Relaxed structures from a DFT study of these cases:
- bulk polar (Pca21) ZrO2; stress-free
- bulk bcc Nb; stress-free
- a shorted capacitor of polar (Pca21) ZrO2 (001) between Nb(110) electrodes; 8 cation planes thick, bcc Nb strained to fit the film, abrupt single-domain model

They can include metastable forms, forms that only their symmetry keeps from distorting, and reference structures, such as a clean host or a free molecule. Many lattices were held, and may come from another functional. Learned potentials proposed many of the starting structures, and made any amorphous part.

A periodic stack of film and electrode (55 Nb, 96 O and 48 Zr atoms), relaxed in r2SCAN+rVV10 with its third lattice vector free:
199
Lattice="5.2694 0 0 0 15.1772 0 0.3307 -6.689 32.7941" pbc="T T T"
Zr 5.068 10.141 0.047
O 0.77 1.619 0.634
O 3.498 6.051 0.672
O 0.88 6.681 0.695
O 3.471 1.011 0.751
O 3.42 11.149 0.837
O 0.823 11.751 0.803
O 4.07 3.629 1.035
O 1.433 9.12 1.073
O 4.019 13.717 1.122
O 1.386 14.227 1.133
O 1.438 4.031 1.173
O 4.078 8.676 1.212
Zr 0.142 2.624 2.416
Zr 2.807 5.022 2.433
Zr 2.792 -0.047 2.452
Zr 0.192 7.688 2.461
Zr 2.777 10.089 2.5
Zr 0.142 12.777 2.475
O 4.551 0.973 3.232
O 1.906 1.633 3.174
O 4.587 6.019 3.185
O 1.959 6.689 3.206
O 4.544 11.1 3.262
O 1.893 11.741 3.283
O 3.836 3.646 3.658
O 1.198 3.994 3.699
O 3.847 8.712 3.743
O 1.204 9.059 3.705
O 3.832 13.772 3.721
O 1.204 14.13 3.726
Zr 5.106 -0.047 5.013
Zr 2.476 2.642 4.975
Zr 5.127 5.005 4.987
Zr 2.493 7.705 5.016
Zr 5.115 10.073 5.022
Zr 2.474 12.765 5.029
O 3.341 0.955 5.741
O 0.719 1.639 5.727
O 3.351 6.004 5.71
O 0.711 6.702 5.719
O 3.359 11.082 5.775
O 0.722 11.752 5.789
O 4.063 3.631 6.231
O 1.431 4.01 6.246
O 1.422 -1.043 6.288
O 4.064 8.701 6.285
O 1.432 9.075 6.268
O 4.061 13.759 6.286
Zr 0.162 2.64 7.53
Zr 2.802 5.005 7.525
Zr 0.173 7.701 7.546
Zr 2.803 -0.053 7.557
Zr 2.801 10.069 7.563
Zr 0.166 12.765 7.571
O 4.581 5.994 8.232
O 1.951 6.714 8.24
O 4.567 0.948 8.284
O 1.93 1.642 8.26
O 4.561 11.078 8.312
O 1.928 11.755 8.319
O 3.852 -1.421 8.842
O 1.22 -1.045 8.844
O 3.853 3.631 8.783
O 1.218 4.013 8.789
O 3.859 8.698 8.827
O 1.221 9.076 8.817
Zr 5.101 -0.061 10.111
Zr 2.473 2.643 10.066
Zr 5.105 5.005 10.063
Zr 2.472 7.704 10.085
Zr 5.116 10.059 10.104
Zr 2.477 12.768 10.12
O 3.315 5.979 10.741
O 3.328 0.945 10.83
O 0.702 1.641 10.792
O 0.678 6.724 10.754
O 3.359 11.08 10.861
O 0.722 11.75 10.869
O 4.039 3.627 11.322
O 1.404 4.007 11.326
O 4.052 -1.426 11.401
O 1.417 -1.047 11.396
O 4.05 8.695 11.369
O 1.42 9.08 11.361
Zr 0.144 2.634 12.598
Zr 2.791 4.997 12.589
Zr 0.171 7.681 12.621
Zr 2.806 10.056 12.641
Zr 0.177 -2.416 12.66
Zr 2.797 -0.036 12.666
O 4.578 5.962 13.24
O 1.967 6.737 13.235
O 4.582 0.92 13.342
O 1.894 1.643 13.366
O 4.569 11.07 13.436
O 1.935 11.741 13.441
O 3.835 3.608 13.865
O 1.193 4.019 13.864
O 3.88 8.678 13.918
O 1.25 9.078 13.902
O 3.879 -1.454 13.961
O 1.242 -1.042 13.955
Zr 2.455 7.645 15.146
Zr 2.458 -2.376 15.226
Zr 5.017 -0.085 15.224
Zr 2.416 2.732 15.163
Zr 5.042 4.988 15.15
Zr 5.129 9.98 15.181
O 3.244 5.93 15.744
O 0.624 6.727 15.691
O 3.373 1.044 15.764
O 0.849 1.403 16.15
O 1.116 11.396 16.102
O 3.766 11.394 16.103
O 3.957 3.606 16.419
O 1.254 4.008 16.406
O 1.178 -1.234 16.47
O 3.947 8.784 16.48
O 1.393 8.939 16.476
O 3.83 -1.263 16.597
Zr 5.16 -2.626 17.516
Zr 2.315 0.282 17.483
Zr 5.389 7.686 17.647
Zr 2.608 10.22 17.581
Zr 2.754 4.915 17.71
Zr 5.361 2.681 17.761
O 4.44 5.988 18.179
O 1.753 6.603 18.503
O 1.764 -3.211 18.616
O 3.903 1.031 18.646
O 4.435 10.743 18.608
O 1.255 3.945 18.992
Nb 2.601 2.403 19.89
Nb 3.495 -3.128 20.124
Nb 0.272 0.921 20.102
Nb 0.948 10.568 20.102
Nb 0.868 -1.753 20.154
Nb 3.246 -0.412 20.244
Nb 4.318 6.488 20.225
Nb 1.562 7.969 20.231
Nb 3.905 9.214 20.267
Nb 4.919 3.786 20.427
Nb 1.965 5.316 20.468
Nb 4.886 -3.802 22.559
Nb 2.047 -2.423 22.562
Nb 4.495 -1.046 22.554
Nb 1.631 0.333 22.595
Nb 4.003 1.7 22.596
Nb 2.485 10.018 22.597
Nb 1.136 3.05 22.679
Nb 3.506 4.481 22.744
Nb 0.602 5.869 22.744
Nb 2.992 7.277 22.717
Nb 5.382 8.625 22.655
Nb 1.072 -4.451 25.002
Nb 3.446 -3.105 24.972
Nb 0.558 -1.727 24.973
Nb 2.966 -0.355 25.02
Nb 3.962 9.35 25.035
Nb 5.369 1.011 25.062
Nb 2.494 2.373 25.084
Nb 4.913 3.761 25.124
Nb 2.073 5.177 25.117
Nb 4.491 6.588 25.14
Nb 1.587 7.978 25.098
Nb 4.908 -3.779 27.44
Nb 1.991 -2.416 27.407
Nb 4.331 -1.059 27.433
Nb 2.539 -5.117 27.48
Nb 1.432 0.301 27.473
Nb 3.846 1.672 27.503
Nb 1.025 3.066 27.477
Nb 3.468 4.487 27.454
Nb 0.66 5.908 27.475
Nb 3.099 7.315 27.516
Nb 5.472 8.692 27.495
Nb 0.479 -1.772 29.828
Nb 4.792 3.773 29.814
Nb 2.044 5.194 29.817
Nb 4.067 -5.709 29.903
Nb 1.089 -4.467 29.932
Nb 3.416 -3.052 29.885
Nb 2.828 -0.368 29.867
Nb 2.341 2.332 29.911
Nb 4.627 6.653 29.884
Nb 1.812 8.072 29.923
Nb 5.165 0.934 30.004
O 3.801 5.159 31.15
O 1.273 3.756 31.166
O 1.685 -2.808 31.343
O 4.09 2.4 31.404
O 1.108 6.665 31.377
O 3.66 7.821 31.402
Zr 5.537 -1.635 32.745
Zr 2.917 1.006 32.742
Zr 2.793 6.098 32.741
Zr 5.406 8.459 32.652
Zr 2.808 -4.093 32.759
